Relaxed crystal structures

RbAlO2 (I-42d), relaxed in r2SCAN+rVV10:
{"group": "I-42d", "cell": {"a": 5.586, "c": 7.824}, "sites": [["Al", "4a", 0, 0, 0], ["Rb", "4b", 0, 0, 0.5], ["O", "8d", 0.0731, 0.25, 0.125]]}

TlAlO2 (I-42d), relaxed in r2SCAN+rVV10:
{"group": "I-42d", "cell": {"a": 5.52, "c": 7.853}, "sites": [["Al", "4a", 0, 0, 0], ["Tl", "4b", 0, 0, 0.5], ["O", "8d", 0.083, 0.25, 0.125]]}
